Relaxed structures from a DFT study of these cases:
- dicarbonyl(cyclopentadienyl)(ethyl)ruthenium adsorbed on a full inhibitor layer of (dimethylamino)trimethylsilane (bound by SiMe3(NMe2) + H* → SiC3H9* + C2H7N; 0.7 per nm²) on methylated amorphous SiO2 (a model of SiOCH), with 2.8 Si-CH3 and 1.4 OH per nm²
- the reaction O-H* + RuCpEt(CO)2 → O-RuEt(CO)2* + CpH (RuCpEt(CO)2 = dicarbonyl(cyclopentadienyl)(ethyl)ruthenium) at a full inhibitor layer of (dimethylamino)trimethylsilane (bound by SiMe3(NMe2) + H* → SiC3H9* + C2H7N; 0.7 per nm²) on methylated amorphous SiO2 (a model of SiOCH), with 2.8 Si-CH3 and 1.4 OH per nm²
- the reaction RuCpEt(CO)2 → Ru(C5H5)Et(CO)* + CO (RuCpEt(CO)2 = dicarbonyl(cyclopentadienyl)(ethyl)ruthenium) at a full inhibitor layer of (dimethylamino)trimethylsilane (bound by SiMe3(NMe2) + H* → SiC3H9* + C2H7N; 0.7 per nm²) on methylated amorphous SiO2 (a model of SiOCH), with 2.8 Si-CH3 and 1.4 OH per nm²
- the reaction O-H* + RuCpEt(CO)2 → O-Ru(C5H5)(CO)2* + C2H6 (RuCpEt(CO)2 = dicarbonyl(cyclopentadienyl)(ethyl)ruthenium) at a full inhibitor layer of (dimethylamino)trimethylsilane (bound by SiMe3(NMe2) + H* → SiC3H9* + C2H7N; 0.7 per nm²) on methylated amorphous SiO2 (a model of SiOCH), with 2.8 Si-CH3 and 1.4 OH per nm²
- the reaction O-[C3H9Si]* + RuCpEt(CO)2 → O-Ru(C5H5)(CO)2* + [C3H9Si]Et (RuCpEt(CO)2 = dicarbonyl(cyclopentadienyl)(ethyl)ruthenium) at a full inhibitor layer of (dimethylamino)trimethylsilane (bound by SiMe3(NMe2) + H* → SiC3H9* + C2H7N; 0.7 per nm²) on methylated amorphous SiO2 (a model of SiOCH), with 2.8 Si-CH3 and 1.4 OH per nm²

They can include metastable forms and reference structures, such as a clean host or a free molecule. Learned potentials proposed many of the starting structures, and made any amorphous part.

A slab (C16H38O58RuSi30), relaxed in r2SCAN+rVV10 with the first 34 atoms held:
143
Lattice="12.0481 0 0 -0.1842 12.0409 0 0 0 27.5" pbc="T T F"
H 6.495 8.504 6
H 1.397 2.37 6.221
H 5.891 4.253 6.189
H 11.44 11.547 6.235
O 0.269 11.591 6.618
O 0.771 2.226 6.933
O 8.161 3.645 7.092
H 10.633 4.226 7.212
Si 6.606 3.958 7.436
Si 6.571 8.685 7.449
Si 0.771 0.764 7.654
O 7.192 10.182 7.743
H 2.94 4.14 7.884
Si 9.444 3.98 8.027
O 5.941 2.668 8.148
O 7.549 7.546 8.092
O 5.076 8.57 8.086
O 2.237 0.405 8.21
O 6.488 5.182 8.481
O 9.145 0.083 8.704
O 11.695 0.874 8.784
O 9.067 5.368 8.81
O 3.884 10.753 8.875
O 9.703 2.679 8.951
Si 7.654 6.183 8.968
Si 7.948 10.878 9
Si 3.326 0.06 9.347
Si 10.2 1.178 9.301
Si 4.285 9.267 9.312
O 8.806 9.659 9.647
O 2.968 8.441 9.835
O 6.863 11.426 10.101
O 5.329 9.28 10.562
O 2.308 11.819 10.685
Si 3.016 4.298 9.33
O 3.015 5.893 9.463
O 4.473 1.163 9.662
Si 5.366 2.514 9.666
O 4.384 3.745 9.99
O 1.804 3.6 10.151
O 7.308 6.463 10.516
Si 2.849 7.021 10.576
O 6.548 2.629 10.787
O 10.329 1.091 10.906
Si 9.201 9.487 11.215
O 1.405 6.785 11.282
O 11.733 3.261 11.543
O 10.674 10.041 11.495
O 4.136 7.028 11.578
Si 1.303 3.314 11.667
O 9.024 7.971 11.716
Si 7.092 11.473 11.714
Si 10.472 2.334 11.936
O 9.046 3.159 11.871
Si 7.682 7.091 11.95
Si 4.976 8.393 11.912
Si 7.582 2.419 12.019
Si 2.002 0.292 12.133
O 7.934 0.853 12.056
O 8.164 10.347 12.098
O 1.973 1.926 12.21
O 0.314 11.835 12.35
O 6.413 7.96 12.517
O 1.696 4.573 12.643
Si 1.161 6.117 12.749
O 5.86 11.282 12.745
Si 11.409 10.627 12.81
O 3.99 9.244 12.865
O 8.017 5.965 13.032
O 0.24 9.372 13.331
O 2.741 11.611 13.257
O 10.767 1.839 13.431
O 11.707 6.115 13.369
O 7.037 2.779 13.502
O 1.932 7.182 13.722
H 9.227 3.893 13.779
Si 3.362 10.272 13.944
O 10.367 11.273 13.886
Si 1.131 8.476 14.346
Si 5.959 11.27 14.408
Si 10.314 0.738 14.536
Si 8.502 5.792 14.579
O 9.143 4.287 14.657
H 7.095 9.156 14.698
O 8.742 1.067 14.814
H 8.282 10.449 14.751
O 6.197 0.753 14.929
Si 7.339 1.908 14.883
Si 11.309 6.471 14.948
O 2.277 9.486 14.87
O 4.529 10.719 14.948
O 9.724 6.815 14.953
H 3.299 1.875 15.065
C 7.278 10.17 15.059
H 1.596 2.311 15.263
H 6.214 5.564 15.427
O 0.088 7.83 15.401
C 2.584 2.37 15.728
H 11.454 4.14 15.728
C 7.101 6.127 15.718
H 6.856 7.19 15.668
H 2.863 3.426 15.785
O 11.181 0.887 15.86
H 0.859 5.068 16.143
C 11.817 5.107 16.076
H 7.228 10.157 16.151
H 2.349 11.492 16.228
C 7.098 2.873 16.423
H 6.154 3.419 16.36
H 7.901 3.57 16.634
H 7.341 5.893 16.756
H 0.827 11.614 16.92
H 8.754 0.484 17.108
H 11.433 5.283 17.085
C 1.903 11.786 17.182
H 7.012 2.178 17.259
Si 2.571 1.558 17.408
O 10.182 9.283 17.403
H 4.973 0.988 17.54
C 10.58 10.36 17.479
H 10.123 2.74 17.566
Ru 11.251 0.043 17.665
C 9.277 0.698 18.037
H 0.404 2.599 18.119
H 1.966 9.799 18.073
C 4.276 1.545 18.172
C 9.731 2.065 18.312
H 4.668 2.558 18.288
H 3.443 10.736 18.263
C 2.354 10.803 18.258
C 1.4 2.473 18.553
H 1.782 3.482 18.738
H 4.269 1.078 19.16
C 8.69 0.226 19.305
H 2.041 11.104 19.26
H 8.08 11.284 19.45
H 1.291 1.985 19.525
C 11.404 11.692 19.451
C 9.491 2.336 19.631
H 9.743 3.254 20.145
C 8.828 1.201 20.239
O 11.647 11.476 20.552
H 8.541 1.136 21.279

A slab (C11H24O58RuSi29), relaxed in r2SCAN+rVV10 with the first 34 atoms held:
123
Lattice="12.0481 0 0 -0.1842 12.0409 0 0 0 27.5" pbc="T T F"
H 6.495 8.504 6
H 1.397 2.37 6.221
H 5.891 4.253 6.189
H 11.44 11.547 6.235
O 0.269 11.591 6.618
O 0.771 2.226 6.933
O 8.161 3.645 7.092
H 10.633 4.226 7.212
Si 6.606 3.958 7.436
Si 6.571 8.685 7.449
Si 0.771 0.764 7.654
O 7.192 10.182 7.743
H 2.94 4.14 7.884
Si 9.444 3.98 8.027
O 5.941 2.668 8.148
O 7.549 7.546 8.092
O 5.076 8.57 8.086
O 2.237 0.405 8.21
O 6.488 5.182 8.481
O 9.145 0.083 8.704
O 11.695 0.874 8.784
O 9.067 5.368 8.81
O 3.884 10.753 8.875
O 9.703 2.679 8.951
Si 7.654 6.183 8.968
Si 7.948 10.878 9
Si 3.326 0.06 9.347
Si 10.2 1.178 9.301
Si 4.285 9.267 9.312
O 8.806 9.659 9.647
O 2.968 8.441 9.835
O 6.863 11.426 10.101
O 5.329 9.28 10.562
O 2.308 11.819 10.685
Si 3.017 4.299 9.332
O 3.012 5.893 9.473
O 4.473 1.164 9.663
Si 5.369 2.514 9.672
O 4.386 3.745 9.99
O 1.803 3.602 10.153
O 7.305 6.463 10.517
Si 2.849 7.025 10.583
O 6.534 2.624 10.819
O 10.326 1.085 10.902
Si 9.205 9.476 11.208
O 1.408 6.797 11.297
O 11.725 3.262 11.539
O 10.691 10.014 11.452
O 4.134 7.036 11.587
Si 1.295 3.319 11.666
O 9.02 7.964 11.719
Si 7.098 11.464 11.715
Si 10.469 2.328 11.93
O 9.043 3.154 11.867
Si 4.969 8.405 11.919
Si 7.585 2.409 12.042
Si 7.674 7.092 11.953
Si 2.004 0.3 12.129
O 7.939 0.843 12.063
O 8.184 10.349 12.093
O 1.965 1.933 12.214
O 0.316 11.831 12.324
O 6.409 7.968 12.517
O 1.682 4.577 12.647
O 5.872 11.263 12.749
Si 1.159 6.124 12.758
Si 11.434 10.599 12.759
O 3.975 9.255 12.868
O 7.999 5.968 13.041
O 0.285 9.355 13.267
O 2.737 11.631 13.262
O 10.766 1.81 13.414
O 11.701 6.14 13.368
O 7.098 2.748 13.553
O 1.937 7.173 13.749
H 9.225 3.894 13.754
O 10.393 11.214 13.852
Si 3.359 10.294 13.952
Si 1.14 8.484 14.334
Si 5.976 11.241 14.415
Si 10.365 0.683 14.511
O 9.19 4.297 14.631
Si 8.506 5.782 14.58
H 7.063 9.099 14.698
H 8.278 10.368 14.723
O 8.81 0.992 14.85
O 6.253 0.718 14.944
Si 7.417 1.846 14.917
Si 11.299 6.501 14.944
O 2.256 9.521 14.874
O 9.709 6.828 14.957
C 7.274 10.109 15.049
O 4.531 10.725 14.951
H 6.241 5.46 15.449
O 0.058 7.884 15.38
C 7.11 6.052 15.741
H 6.823 7.105 15.72
O 11.318 0.796 15.782
H 11.451 4.193 15.783
H 0.886 5.119 16.098
C 11.842 5.164 16.084
H 7.247 10.105 16.141
C 7.279 2.759 16.503
H 6.366 3.353 16.546
H 8.133 3.4 16.698
H 7.376 5.804 16.769
Ru -0.122 11.367 16.856
H 11.511 5.373 17.104
H 1.2 1.924 17.188
H 7.218 2.005 17.292
C 10.591 10.23 17.265
O 9.744 9.52 17.593
C 1.023 10.113 17.627
C 1.192 1.266 18.044
O 1.733 9.321 18.055
C 0.006 0.557 18.544
H 11.078 1.037 18.494
H 3.242 1.365 18.786
C 2.227 1.007 18.899
C 0.258 11.951 19.798
C 1.754 0.183 19.996
H 11.673 11.324 20.409
H 2.19 11.844 20.796

A molecule (C5H14Si), relaxed in r2SCAN+rVV10:
20
C5H14Si
Si -0.033 0.447 -0.2
C 1.83 0.646 -0.251
H 2.314 0.13 0.581
H 2.247 0.246 -1.178
H 2.112 1.7 -0.191
C -0.801 1.393 -1.623
H -0.552 2.456 -1.573
H -1.89 1.308 -1.614
H -0.447 1.018 -2.586
C -0.683 1.122 1.423
H -0.216 0.63 2.278
H -1.764 0.983 1.507
H -0.481 2.192 1.511
C 0.031 -2.256 0.78
C -0.485 -1.371 -0.358
H 1.12 -2.219 0.852
H -0.251 -3.303 0.641
H -0.369 -1.937 1.744
H -1.576 -1.449 -0.424
H -0.106 -1.737 -1.319
